Relaxed point defects in Hf5CN4 (R-3m)

Each is one defect in a periodic cell, named by the atoms that it adds and removes. Nearby atoms may have rearranged, and its site needn't be the most stable one. Unless it was free, the lattice is the bulk crystal's, which may come from another functional.

Cu in place of one Hf atom (C9CuHf44N36), relaxed in r2SCAN:
90
Lattice="4.8312 8.3678 0 -9.6623 0 0 0 -1.8595 13.1123" pbc="T T T"
Hf 0 0.034 0.03
Hf -1.581 2.774 0.035
Hf 1.581 2.774 0.035
N -8.001 0.9 1.255
N -4.831 0.937 1.316
N -1.661 0.9 1.255
N -6.439 3.719 1.312
N -3.223 3.719 1.312
N 0 3.775 1.255
N -4.831 6.507 1.311
N -1.619 6.504 1.315
N 1.619 6.504 1.315
Hf -6.491 1.857 2.577
Hf -3.172 1.857 2.577
Hf -4.831 4.646 2.607
Hf -1.583 4.607 2.574
Hf 1.583 4.607 2.574
Hf 0 7.438 2.571
Hf -3.244 7.483 2.58
Hf 3.244 7.483 2.58
Cu 0 1.866 3.12
N 0 -0.081 3.892
N -6.444 0.001 3.861
N -3.219 0.001 3.861
N -4.831 2.785 3.856
N -1.683 2.831 3.891
N 1.683 2.831 3.891
N -3.217 5.582 3.859
N 0 5.575 3.867
N 3.217 5.582 3.859
Hf -8.055 0.928 5.247
Hf -4.831 0.937 5.25
Hf -1.608 0.928 5.247
Hf 0 3.717 5.248
Hf -1.616 6.505 5.25
Hf 1.616 6.505 5.25
Hf -6.429 3.724 5.284
Hf -3.234 3.724 5.284
Hf -4.831 6.494 5.283
C -6.445 1.856 6.549
C -3.217 1.856 6.549
C -1.605 4.648 6.548
C 1.605 4.648 6.548
C 0 7.437 6.544
C -8.049 -0.926 6.551
C -1.613 -0.926 6.551
C 0 1.861 6.552
C -4.831 4.65 6.563
Hf -6.44 0.004 7.849
Hf -3.223 0.004 7.849
Hf 0 0.001 7.849
Hf -1.613 2.787 7.844
Hf 1.613 2.787 7.844
Hf 0 5.582 7.841
Hf -4.831 2.79 7.856
Hf -3.223 5.579 7.859
Hf 3.223 5.579 7.859
N -8.055 0.929 9.235
N -4.831 0.924 9.229
N -1.607 0.929 9.235
N -6.444 3.717 9.236
N -3.219 3.717 9.236
N 0 3.714 9.227
N -4.831 6.513 9.244
N -1.61 6.512 9.226
N 1.61 6.512 9.226
Hf -8.051 -0.93 10.52
Hf -4.831 -0.933 10.516
Hf -1.611 -0.93 10.52
Hf -6.435 1.863 10.519
Hf -3.227 1.863 10.519
Hf 0 1.859 10.521
Hf -4.831 4.644 10.523
Hf -1.61 4.65 10.513
Hf 1.61 4.65 10.513
N 0 5.576 11.743
N -6.456 0.003 11.803
N -3.207 0.003 11.803
N 0 0.001 11.8
N -4.831 2.791 11.805
N -1.606 2.777 11.803
N 1.606 2.777 11.803
N -3.23 5.587 11.805
N 3.23 5.587 11.805
Hf -4.831 0.927 13.106
Hf -3.219 3.719 13.103
Hf 3.219 3.719 13.103
Hf 0 3.762 13.064
Hf -1.572 6.486 13.065
Hf 1.572 6.486 13.065

Cu in place of one C atom (C8CuHf45N36), relaxed in r2SCAN:
90
Lattice="4.8312 8.3678 0 -9.6623 0 0 0 -1.8595 13.1123" pbc="T T T"
Hf -8.051 2.789 0
Hf -4.831 2.789 0
Hf -1.611 2.789 0
Hf -3.223 5.582 -0.001
Hf 3.223 5.582 -0.001
Hf -4.831 8.361 0.007
Hf -1.608 8.365 0.001
Hf 1.608 8.365 0.001
N -8.057 0.935 1.306
N -4.831 0.931 1.302
N -1.605 0.935 1.306
N -6.436 3.723 1.305
N -3.227 3.723 1.305
N 0 3.716 1.305
N -4.831 6.498 1.31
N -1.611 6.502 1.308
N 1.611 6.502 1.308
Hf -6.441 1.866 2.576
Hf -3.221 1.866 2.576
Hf 0 1.86 2.615
Hf -4.831 4.648 2.587
Hf -1.618 4.64 2.574
Hf 1.618 4.64 2.574
Hf -3.226 7.436 2.569
Hf 0 7.444 2.581
Hf 3.226 7.436 2.569
N 0 -0.033 3.843
N -1.635 2.805 3.846
N 1.635 2.805 3.846
N 0 5.595 3.85
N -6.427 -0.013 3.856
N -3.235 -0.013 3.856
N -4.831 2.8 3.869
N -3.224 5.577 3.865
N 3.224 5.577 3.865
Hf -7.954 0.875 5.159
Hf -1.708 0.875 5.159
Hf 0 3.829 5.162
Hf -4.831 0.938 5.265
Hf -6.455 3.709 5.268
Hf -3.208 3.709 5.268
Hf -4.831 6.521 5.268
Hf -1.619 6.503 5.267
Hf 1.619 6.503 5.267
C -4.831 -0.929 6.56
C -6.43 1.86 6.556
C -3.233 1.86 6.556
Cu 0 1.86 6.556
C -4.831 4.648 6.552
C -1.617 4.659 6.558
C 1.617 4.659 6.558
C -3.214 7.428 6.554
C 3.214 7.428 6.554
Hf -6.455 0.01 7.845
Hf -3.208 0.01 7.845
Hf -4.831 2.781 7.847
Hf -3.212 5.584 7.845
Hf 0 5.565 7.844
Hf 3.212 5.584 7.845
Hf 0 -0.11 7.95
Hf -1.708 2.844 7.954
Hf 1.708 2.844 7.954
N -4.831 0.919 9.243
N -1.607 6.51 9.248
N 1.607 6.51 9.248
N -8.027 0.914 9.267
N -1.635 0.914 9.267
N -6.427 3.732 9.257
N -3.235 3.732 9.257
N 0 3.752 9.27
N -4.831 6.492 9.262
Hf -8.045 -0.921 10.538
Hf -4.831 -0.929 10.525
Hf -1.618 -0.921 10.538
Hf -6.441 1.853 10.536
Hf -3.221 1.853 10.536
Hf 0 1.859 10.498
Hf -4.831 4.643 10.531
Hf -1.605 4.651 10.544
Hf 1.605 4.651 10.544
N -6.436 -0.004 11.807
N -3.227 -0.004 11.807
N 0 0.003 11.807
N -4.831 2.788 11.81
N -1.605 2.784 11.806
N 1.605 2.784 11.806
N -3.22 5.584 11.804
N 0 5.589 11.802
N 3.22 5.584 11.804
Hf 0 3.726 13.105

Cu in place of one N atom (C9CuHf45N35), relaxed in r2SCAN:
90
Lattice="4.8312 8.3678 0 -9.6623 0 0 0 -1.8595 13.1123" pbc="T T T"
Hf -6.457 0.009 0.003
Hf -3.205 0.009 0.003
Hf -4.831 2.792 0.022
Hf -3.222 5.578 0.014
Hf 3.222 5.578 0.014
Hf -7.969 2.837 0.066
Hf -1.693 2.837 0.066
Hf -4.831 8.271 0.064
N -4.831 0.916 1.308
N -6.416 3.739 1.349
N -3.246 3.739 1.349
N -1.603 6.512 1.315
N 1.603 6.512 1.315
N -8.031 0.917 1.355
N -1.631 0.917 1.355
N 0 3.746 1.351
N -4.831 6.476 1.353
Hf -6.433 1.856 2.604
Hf -3.23 1.856 2.604
Hf 0 1.859 2.567
Hf -4.831 4.647 2.623
Hf -1.613 4.655 2.611
Hf 1.613 4.655 2.611
Hf -3.215 7.435 2.61
Hf 0 7.441 2.594
Hf 3.215 7.435 2.61
N -6.441 0.001 3.881
N -3.221 0.001 3.881
N 0 0.006 3.875
N -4.831 2.787 3.898
N -1.604 2.783 3.878
N 1.604 2.783 3.878
N -3.22 5.582 3.894
N 0 5.582 3.877
N 3.22 5.582 3.894
Hf -8.052 0.928 5.26
Hf -4.831 0.925 5.259
Hf -1.611 0.928 5.26
Hf -6.443 3.718 5.262
Hf -3.22 3.718 5.262
Hf 0 3.72 5.254
Hf -4.831 6.508 5.268
Hf -1.608 6.508 5.256
Hf 1.608 6.508 5.256
C -8.055 -0.927 6.549
C -4.831 -0.926 6.543
C -1.608 -0.927 6.549
C -6.437 1.862 6.548
C -3.225 1.862 6.548
C 0 1.858 6.548
C -1.613 4.645 6.544
C 1.613 4.645 6.544
C -4.831 4.643 6.555
Hf -6.44 0.004 7.838
Hf -3.223 0.004 7.838
Hf -4.831 2.787 7.847
Hf -1.613 2.787 7.835
Hf 1.613 2.787 7.835
Hf -3.221 5.576 7.836
Hf 0 5.582 7.825
Hf 3.221 5.576 7.836
Hf 0 0.003 7.865
N -8.021 0.947 9.187
N -4.831 0.942 9.241
N -1.641 0.947 9.187
N -6.434 3.715 9.237
N -3.228 3.715 9.237
N 0 3.757 9.203
N -4.831 6.472 9.192
N -1.58 6.487 9.207
N 1.58 6.487 9.207
Hf -7.983 -0.97 10.444
Hf -1.679 -0.97 10.444
Hf 0 1.941 10.447
Hf -4.831 -0.931 10.503
Hf -6.464 1.848 10.523
Hf -3.198 1.848 10.523
Hf -1.611 4.648 10.511
Hf 1.611 4.648 10.511
Hf -4.831 4.67 10.527
N -6.393 -0.002 11.798
N -3.269 -0.002 11.798
Cu 0 0 11.822
N -4.831 2.786 11.787
N -1.634 2.83 11.801
N 1.634 2.83 11.801
N -3.194 5.54 11.797
N 3.194 5.54 11.797
N 0 5.583 11.801
Hf 0 3.705 13.111

Si in place of one Hf atom (C9Hf44N36Si), relaxed in r2SCAN:
90
Lattice="4.8312 8.3678 0 -9.6623 0 0 0 -1.8595 13.1123" pbc="T T T"
Hf 0 0.005 0.009
Hf -4.831 2.791 0.014
Hf -3.22 5.578 0.017
Hf 0 5.582 0
Hf 3.22 5.578 0.017
Hf -1.606 8.364 0.002
Hf 1.606 8.364 0.002
N -8.047 0.931 1.302
N -4.831 0.926 1.315
N -1.615 0.931 1.302
N -6.445 3.716 1.319
N -3.217 3.716 1.319
N 0 3.724 1.313
N -4.831 6.508 1.313
N -1.601 6.506 1.32
N 1.601 6.506 1.32
Hf -6.448 1.855 2.592
Hf -3.214 1.855 2.592
Hf 0 1.854 2.582
Hf -1.614 4.646 2.61
Hf 1.614 4.646 2.61
Hf -4.831 4.654 2.603
Hf -3.224 7.44 2.581
Hf 0 7.443 2.617
Hf 3.224 7.44 2.581
N -6.433 -0.005 3.876
N -3.229 -0.005 3.876
N 0 0 3.862
N -4.831 2.79 3.876
N -1.608 2.8 3.876
N 1.608 2.8 3.876
N -3.21 5.574 3.878
N 0 5.578 3.9
N 3.21 5.574 3.878
Hf -8.02 0.948 5.202
Hf -1.642 0.948 5.202
Hf -4.831 6.472 5.201
Hf -4.831 0.926 5.277
Hf -6.445 3.72 5.278
Hf -3.218 3.72 5.278
Hf 0 3.72 5.265
Hf -1.607 6.507 5.264
Hf 1.607 6.507 5.264
C -8.129 -0.886 6.594
C -4.831 -0.923 6.573
C -1.533 -0.886 6.594
C 0 1.773 6.594
C -6.448 1.856 6.561
C -3.214 1.856 6.561
C -1.617 4.645 6.571
C 1.617 4.645 6.571
C -4.831 4.655 6.561
Si 0 0.001 7.245
Hf -6.446 0.019 7.875
Hf -3.216 0.019 7.875
Hf -4.831 2.787 7.862
Hf -1.623 2.775 7.876
Hf 1.623 2.775 7.876
Hf -3.239 5.576 7.876
Hf 0 5.581 7.855
Hf 3.239 5.576 7.876
N -4.831 0.932 9.248
N -6.441 3.72 9.25
N -3.221 3.72 9.25
N 0 3.709 9.237
N -1.621 6.514 9.238
N 1.621 6.514 9.238
N -7.988 0.966 9.301
N -1.675 0.966 9.301
N -4.831 6.431 9.298
Hf -8.079 -0.91 10.472
Hf -4.831 -0.928 10.527
Hf -1.583 -0.91 10.472
Hf 0 1.832 10.479
Hf -1.608 4.648 10.531
Hf 1.608 4.648 10.531
Hf -6.414 1.877 10.554
Hf -3.249 1.877 10.554
Hf -4.831 4.614 10.554
N -6.451 -0.006 11.803
N -3.211 -0.006 11.803
N 0 -0.001 11.787
N -4.831 2.79 11.849
N -1.602 2.784 11.802
N 1.602 2.784 11.802
N -3.223 5.592 11.797
N 0 5.581 11.802
N 3.223 5.592 11.797
Hf -1.605 0.929 13.11
Hf 1.605 0.929 13.11

Si in place of one C atom (C8Hf45N36Si), relaxed in r2SCAN:
90
Lattice="4.8312 8.3678 0 -9.6623 0 0 0 -1.8595 13.1123" pbc="T T T"
Hf 0 0.001 0.003
Hf -4.831 2.789 0
Hf -1.608 2.789 0
Hf 1.608 2.789 0
Hf -6.441 5.578 0.001
Hf -3.221 5.578 0.001
N -8.053 0.931 1.309
N -4.831 0.931 1.299
N -1.61 0.931 1.309
N -6.437 3.721 1.304
N -3.225 3.721 1.304
N 0 3.717 1.305
N -4.831 6.502 1.305
N -1.613 6.507 1.298
N 1.613 6.507 1.298
Hf -6.437 1.867 2.572
Hf -3.226 1.867 2.572
Hf 0 1.862 2.595
Hf -4.831 4.649 2.591
Hf -1.618 4.648 2.57
Hf 1.618 4.648 2.57
Hf -3.224 7.431 2.571
Hf 0 7.437 2.577
Hf 3.224 7.431 2.571
N -6.416 -0.014 3.843
N -3.247 -0.014 3.843
N 0 -0.025 3.842
N -1.631 2.802 3.843
N 1.631 2.802 3.843
N 0 5.608 3.843
N -4.831 2.794 3.868
N -3.223 5.578 3.866
N 3.223 5.578 3.866
Hf -7.948 0.868 5.168
Hf -1.715 0.868 5.168
Hf 0 3.84 5.168
Hf -4.831 0.935 5.261
Hf -6.443 3.717 5.259
Hf -3.219 3.717 5.259
Hf -4.831 6.507 5.261
Hf -1.615 6.505 5.262
Hf 1.615 6.505 5.262
C -4.831 -0.93 6.556
C -6.422 1.86 6.556
C -3.241 1.86 6.556
Si 0 1.86 6.556
C -4.831 4.649 6.556
C -1.619 4.666 6.557
C 1.619 4.666 6.557
C -3.212 7.421 6.555
C 3.212 7.421 6.555
Hf 0 -0.121 7.945
Hf -6.443 0.002 7.853
Hf -3.219 0.002 7.853
Hf -4.831 2.784 7.851
Hf -1.715 2.851 7.945
Hf 1.715 2.851 7.945
Hf -3.216 5.582 7.851
Hf 0 5.579 7.852
Hf 3.216 5.582 7.851
N -4.831 0.925 9.244
N -1.608 6.509 9.246
N 1.608 6.509 9.246
N -8.031 0.917 9.269
N -1.631 0.917 9.269
N -6.416 3.733 9.269
N -3.247 3.733 9.269
N 0 3.744 9.27
N -4.831 6.479 9.27
Hf -8.045 -0.929 10.542
Hf -4.831 -0.93 10.521
Hf -1.618 -0.929 10.542
Hf -6.437 1.852 10.54
Hf -3.226 1.852 10.54
Hf 0 1.857 10.518
Hf -4.831 4.649 10.535
Hf -1.607 4.656 10.541
Hf 1.607 4.656 10.541
N -6.437 -0.002 11.808
N -3.225 -0.002 11.808
N 0 0.002 11.807
N -4.831 2.788 11.813
N -1.61 2.788 11.804
N 1.61 2.788 11.804
N -3.218 5.58 11.815
N 0 5.585 11.808
N 3.218 5.58 11.815
Hf -6.441 -1.858 13.111
Hf -3.221 -1.858 13.111
Hf 0 3.718 13.109

Si in place of one N atom (C9Hf45N35Si), relaxed in r2SCAN:
90
Lattice="4.8312 8.3678 0 -9.6623 0 0 0 -1.8595 13.1123" pbc="T T T"
Hf -6.447 0.002 0.004
Hf -3.215 0.002 0.004
Hf -4.831 2.798 0.019
Hf -6.436 5.575 0.016
Hf -3.227 5.575 0.016
Hf 0 5.575 0.004
Hf -7.949 2.848 0.074
Hf -1.713 2.848 0.074
Hf -4.831 8.25 0.071
N -4.831 0.922 1.313
N -1.606 6.51 1.316
N 1.606 6.51 1.316
N -8.028 0.913 1.356
N -1.635 0.913 1.356
N -6.405 3.742 1.368
N -3.257 3.742 1.368
N 0 3.75 1.355
N -4.831 6.466 1.371
Hf -6.431 1.858 2.61
Hf -3.232 1.858 2.61
Hf 0 1.86 2.583
Hf -4.831 4.647 2.628
Hf -1.616 4.658 2.613
Hf 1.616 4.658 2.613
Hf -3.214 7.43 2.612
Hf 0 7.438 2.599
Hf 3.214 7.43 2.612
N -6.443 0.001 3.881
N -3.219 0.001 3.881
N 0 0.006 3.877
N -4.831 2.782 3.9
N -1.605 2.782 3.877
N 1.605 2.782 3.877
N -3.216 5.586 3.898
N 0 5.581 3.878
N 3.216 5.586 3.898
Hf -8.052 0.929 5.261
Hf -4.831 0.925 5.258
Hf -1.611 0.929 5.261
Hf -6.442 3.718 5.258
Hf -3.22 3.718 5.258
Hf 0 3.721 5.254
Hf -4.831 6.507 5.264
Hf -1.607 6.509 5.256
Hf 1.607 6.509 5.256
C -8.053 -0.927 6.55
C -4.831 -0.925 6.542
C -1.609 -0.927 6.55
C -6.438 1.861 6.549
C -3.224 1.861 6.549
C 0 1.858 6.545
C -1.615 4.645 6.539
C 1.615 4.645 6.539
C -4.831 4.643 6.552
Hf -6.438 0.004 7.835
Hf -3.224 0.004 7.835
Hf -4.831 2.789 7.84
Hf -1.614 2.791 7.834
Hf 1.614 2.791 7.834
Hf -3.22 5.575 7.834
Hf 0 5.58 7.822
Hf 3.22 5.575 7.834
Hf 0 0.003 7.855
N -8.02 0.949 9.185
N -4.831 0.939 9.237
N -1.643 0.949 9.185
N -6.434 3.715 9.233
N -3.228 3.715 9.233
N 0 3.761 9.19
N -4.831 6.469 9.187
N -1.573 6.485 9.193
N 1.573 6.485 9.193
Hf -7.974 -0.975 10.436
Hf -1.688 -0.975 10.436
Hf 0 1.95 10.439
Hf -4.831 -0.937 10.505
Hf -6.45 1.856 10.517
Hf -3.212 1.856 10.517
Hf -4.831 4.656 10.519
Hf -1.605 4.651 10.508
Hf 1.605 4.651 10.508
N -6.391 -0.001 11.797
N -3.271 -0.001 11.797
Si 0 0.001 11.829
N -4.831 2.789 11.794
N -1.635 2.832 11.8
N 1.635 2.832 11.8
N -3.196 5.537 11.796
N 3.196 5.537 11.796
N 0 5.581 11.803

Sn in place of one Hf atom (C9Hf44N36Sn), relaxed in r2SCAN:
90
Lattice="4.8312 8.3678 0 -9.6623 0 0 0 -1.8595 13.1123" pbc="T T T"
Hf 0 0.007 0.01
Hf -4.831 2.786 0
Hf -1.603 2.787 0.004
Hf 1.603 2.787 0.004
Hf -3.215 5.582 0
Hf 3.215 5.582 0
N -8.043 0.93 1.312
N -4.831 0.928 1.312
N -1.619 0.93 1.312
N -6.439 3.719 1.309
N -3.224 3.719 1.309
N 0 3.723 1.315
N -4.831 6.501 1.311
N -1.604 6.508 1.314
N 1.604 6.508 1.314
Hf -6.444 1.86 2.591
Hf -3.218 1.86 2.591
Hf 0 1.853 2.585
Hf -1.617 4.645 2.6
Hf 1.617 4.645 2.6
Hf -4.831 4.65 2.601
Hf -3.228 7.44 2.59
Hf 0 7.443 2.603
Hf 3.228 7.44 2.59
N -6.442 -0.004 3.872
N -3.221 -0.004 3.872
N 0 0.001 3.885
N -4.831 2.787 3.873
N -1.605 2.789 3.876
N 1.605 2.789 3.876
N -3.214 5.582 3.877
N 0 5.581 3.877
N 3.214 5.582 3.877
Hf -8.027 0.943 5.226
Hf -1.635 0.943 5.226
Hf 0 3.742 5.248
Hf -4.831 6.477 5.222
Hf -1.591 6.496 5.249
Hf 1.591 6.496 5.249
Hf -4.831 0.931 5.263
Hf -6.441 3.719 5.261
Hf -3.222 3.719 5.261
C 0 1.876 6.549
C -3.209 7.431 6.549
C 3.209 7.431 6.549
C -4.831 -0.929 6.556
C -6.449 1.856 6.559
C -3.214 1.856 6.559
C -1.612 4.648 6.555
C 1.612 4.648 6.555
C -4.831 4.656 6.56
Sn 0 0.001 7.732
Hf -6.417 0.003 7.855
Hf -3.245 0.003 7.855
Hf -4.831 2.787 7.853
Hf -1.624 2.808 7.853
Hf 1.624 2.808 7.853
Hf -3.21 5.559 7.854
Hf 0 5.582 7.858
Hf 3.21 5.559 7.854
N -4.831 0.929 9.238
N -6.443 3.721 9.241
N -3.219 3.721 9.241
N 0 3.71 9.235
N -1.621 6.513 9.235
N 1.621 6.513 9.235
N -8.062 0.923 9.26
N -1.6 0.923 9.26
N -4.831 6.517 9.259
Hf -8.044 -0.933 10.536
Hf -4.831 -0.932 10.52
Hf -1.618 -0.933 10.536
Hf -6.42 1.873 10.533
Hf -3.242 1.873 10.533
Hf 0 1.87 10.541
Hf -4.831 4.622 10.534
Hf -1.606 4.649 10.527
Hf 1.606 4.649 10.527
N -6.44 0.006 11.807
N -3.222 0.006 11.807
N 0 0 11.794
N -4.831 2.789 11.822
N -1.62 2.786 11.805
N 1.62 2.786 11.805
N -3.227 5.577 11.801
N 0 5.583 11.805
N 3.227 5.577 11.801
Hf 0 3.715 13.101
Hf -1.613 6.507 13.111
Hf 1.613 6.507 13.111

Sn in place of one C atom (C8Hf45N36Sn), relaxed in r2SCAN:
90
Lattice="4.8312 8.3678 0 -9.6623 0 0 0 -1.8595 13.1123" pbc="T T T"
Hf 0 0.003 0.007
Hf -4.831 2.789 0
Hf -1.606 2.789 0
Hf 1.606 2.789 0
Hf -6.44 5.576 0.005
Hf -3.222 5.576 0.005
N -8.053 0.933 1.304
N -4.831 0.934 1.287
N -1.609 0.933 1.304
N -6.433 3.722 1.299
N -3.229 3.722 1.299
N 0 3.715 1.299
N -4.831 6.497 1.3
N -1.615 6.506 1.284
N 1.615 6.506 1.284
Hf -6.433 1.873 2.559
Hf -3.229 1.873 2.559
Hf 0 1.863 2.602
Hf -4.831 4.65 2.594
Hf -1.623 4.648 2.555
Hf 1.623 4.648 2.555
Hf -3.226 7.425 2.554
Hf 0 7.436 2.566
Hf 3.226 7.425 2.554
N -6.391 -0.028 3.815
N -3.272 -0.028 3.815
N 0 -0.035 3.831
N -1.638 2.806 3.833
N 1.638 2.806 3.833
N 0 5.636 3.814
N -4.831 2.796 3.861
N -3.225 5.576 3.858
N 3.225 5.576 3.858
Hf -7.871 0.821 5.097
Hf -1.792 0.821 5.097
Hf 0 3.93 5.098
Hf -4.831 0.938 5.259
Hf -6.447 3.714 5.26
Hf -3.215 3.714 5.26
Hf -4.831 6.51 5.263
Hf -1.618 6.503 5.26
Hf 1.618 6.503 5.26
C -4.831 -0.929 6.558
C -6.422 1.86 6.556
C -3.24 1.86 6.556
Sn 0 1.86 6.556
C -4.831 4.648 6.555
C -1.619 4.668 6.559
C 1.619 4.668 6.559
C -3.212 7.419 6.554
C 3.212 7.419 6.554
Hf 0 5.577 7.849
Hf -6.447 0.005 7.853
Hf -3.215 0.005 7.853
Hf -4.831 2.782 7.853
Hf -3.213 5.584 7.852
Hf 3.213 5.584 7.852
Hf 0 -0.211 8.014
Hf -1.792 2.898 8.016
Hf 1.792 2.898 8.016
N -8.025 0.913 9.28
N -4.831 0.923 9.251
N -1.638 0.913 9.28
N -6.391 3.747 9.297
N -3.272 3.747 9.297
N 0 3.754 9.281
N -4.831 6.451 9.298
N -1.606 6.511 9.255
N 1.606 6.511 9.255
Hf -4.831 -0.931 10.518
Hf 0 1.856 10.51
Hf -4.831 4.651 10.546
Hf -8.04 -0.929 10.557
Hf -1.623 -0.929 10.557
Hf -6.433 1.846 10.553
Hf -3.229 1.846 10.553
Hf -1.605 4.661 10.558
Hf 1.605 4.661 10.558
N -6.433 -0.003 11.813
N -3.229 -0.003 11.813
N 0 0.004 11.813
N -4.831 2.785 11.825
N -1.609 2.786 11.808
N 1.609 2.786 11.808
N -3.216 5.581 11.828
N 0 5.589 11.813
N 3.216 5.581 11.828
Hf -6.44 -1.857 13.108
Hf -3.222 -1.857 13.108
Hf 0 3.716 13.105

Sn in place of one N atom (C9Hf45N35Sn), relaxed in r2SCAN:
90
Lattice="4.8312 8.3678 0 -9.6623 0 0 0 -1.8595 13.1123" pbc="T T T"
Hf 0 0.001 0.009
N -8.023 0.946 1.25
N -1.64 0.946 1.25
N 0 3.803 1.223
N -1.538 6.465 1.225
N 1.538 6.465 1.225
N -4.831 0.942 1.305
N -6.43 3.714 1.304
N -3.232 3.714 1.304
N -4.831 6.469 1.251
Hf 0 2.054 2.436
Hf -3.054 7.343 2.43
Hf 3.054 7.343 2.43
Hf -6.461 1.848 2.593
Hf -3.201 1.848 2.593
Hf -1.616 4.643 2.584
Hf 1.616 4.643 2.584
Hf -4.831 4.667 2.595
Hf 0 7.444 2.58
N -6.386 -0.001 3.877
N -3.276 -0.001 3.877
Sn 0 0 3.91
N -4.831 2.789 3.861
N -1.638 2.838 3.881
N 1.638 2.838 3.881
N -3.191 5.532 3.875
N 3.191 5.532 3.875
N 0 5.581 3.868
Hf -4.831 0.928 5.28
Hf -6.442 3.719 5.277
Hf -3.22 3.719 5.277
Hf 0 3.707 5.264
Hf -1.621 6.515 5.267
Hf 1.621 6.515 5.267
Hf -7.894 1.019 5.404
Hf -1.768 1.019 5.404
Hf -4.831 6.327 5.403
C -6.396 1.887 6.633
C -3.267 1.887 6.633
C 0 1.881 6.605
C -4.831 4.595 6.634
C -1.605 4.652 6.567
C 1.605 4.652 6.567
C -3.203 7.428 6.605
C 0 7.431 6.565
C 3.203 7.428 6.605
Hf -6.43 -0.009 7.89
Hf -3.232 -0.009 7.89
Hf 0 -0.002 7.861
Hf -4.831 2.791 7.919
Hf -1.61 2.804 7.891
Hf 1.61 2.804 7.891
Hf -3.21 5.575 7.891
Hf 0 5.58 7.85
Hf 3.21 5.575 7.891
N 0 3.729 9.238
N -1.603 6.505 9.246
N 1.603 6.505 9.246
N -8.052 0.926 9.25
N -4.831 0.918 9.262
N -1.61 0.926 9.25
N -6.453 3.725 9.263
N -3.21 3.725 9.263
N -4.831 6.51 9.255
Hf -8.054 -0.928 10.52
Hf -4.831 -0.926 10.523
Hf -1.608 -0.928 10.52
Hf -6.436 1.857 10.525
Hf -3.226 1.857 10.525
Hf 0 1.859 10.512
Hf -4.831 4.646 10.525
Hf -1.609 4.651 10.516
Hf 1.609 4.651 10.516
N -6.441 0.001 11.791
N -3.222 0.001 11.791
N 0 -0.003 11.791
N -4.831 2.785 11.796
N -1.614 2.785 11.771
N 1.614 2.785 11.771
N -3.223 5.585 11.792
N 0 5.582 11.773
N 3.223 5.585 11.792
Hf -6.426 -1.851 13.075
Hf -3.236 -1.851 13.075
Hf -8.039 0.937 13.074
Hf -4.831 0.93 13.105
Hf -1.624 0.937 13.074
Hf -6.445 3.703 13.072
Hf -3.217 3.703 13.072
Hf 0 3.718 13.069

Cd in place of one Hf atom (C9CdHf44N36), relaxed in r2SCAN:
90
Lattice="4.8312 8.3678 0 -9.6623 0 0 0 -1.8595 13.1123" pbc="T T T"
Hf -4.831 2.793 0.005
N -8 0.899 1.265
N -4.831 0.93 1.31
N -1.662 0.899 1.265
N -6.446 3.718 1.313
N -3.216 3.718 1.313
N 0 3.779 1.265
N -4.831 6.512 1.314
N -1.614 6.505 1.312
N 1.614 6.505 1.312
Hf -6.442 1.861 2.589
Hf -3.221 1.861 2.589
Hf -4.831 4.644 2.598
Hf -1.611 4.642 2.588
Hf 1.611 4.642 2.588
Hf -3.225 7.442 2.592
Hf 0 7.442 2.585
Hf 3.225 7.442 2.592
Cd 0 1.859 2.66
N 0 -0.094 3.912
N -6.446 0.001 3.87
N -3.216 0.001 3.87
N -4.831 2.789 3.874
N -1.692 2.837 3.91
N 1.692 2.837 3.91
N -3.219 5.581 3.874
N 0 5.575 3.871
N 3.219 5.581 3.874
Hf -8.047 0.926 5.264
Hf -4.831 0.931 5.257
Hf -1.615 0.926 5.264
Hf -6.425 3.726 5.288
Hf -3.238 3.726 5.288
Hf 0 3.725 5.267
Hf -4.831 6.489 5.289
Hf -1.611 6.506 5.26
Hf 1.611 6.506 5.26
C 0 1.86 6.548
C -8.051 -0.927 6.558
C -4.831 -0.93 6.555
C -1.611 -0.927 6.558
C -6.444 1.858 6.558
C -3.218 1.858 6.558
C -4.831 4.65 6.582
C -1.608 4.648 6.557
C 1.608 4.648 6.557
Hf 0 5.583 7.845
Hf -6.439 0.003 7.853
Hf -3.223 0.003 7.853
Hf 0 0.005 7.856
Hf -4.831 2.787 7.861
Hf -1.609 2.788 7.851
Hf 1.609 2.788 7.851
Hf -3.219 5.581 7.863
Hf 3.219 5.581 7.863
N -8.05 0.929 9.233
N -4.831 0.927 9.236
N -1.613 0.929 9.233
N -6.44 3.717 9.24
N -3.222 3.717 9.24
N 0 3.719 9.232
N -4.831 6.508 9.241
N -1.609 6.511 9.237
N 1.609 6.511 9.237
Hf -8.06 -0.926 10.521
Hf -4.831 -0.928 10.518
Hf -1.603 -0.926 10.521
Hf -6.443 1.861 10.52
Hf -3.22 1.861 10.52
Hf 0 1.853 10.521
Hf -4.831 4.649 10.528
Hf -1.613 4.645 10.518
Hf 1.613 4.645 10.518
N -6.444 -0.003 11.803
N -3.218 -0.003 11.803
N 0 0 11.806
N -4.831 2.787 11.797
N -1.606 2.788 11.805
N 1.606 2.788 11.805
N -3.217 5.584 11.804
N 0 5.58 11.753
N 3.217 5.584 11.804
Hf 0 -1.859 13.102
Hf -1.607 0.93 13.106
Hf 1.607 0.93 13.106
Hf -6.436 3.717 13.11
Hf -3.226 3.717 13.11
Hf 0 3.757 13.074
Hf -1.577 6.489 13.078
Hf 1.577 6.489 13.078
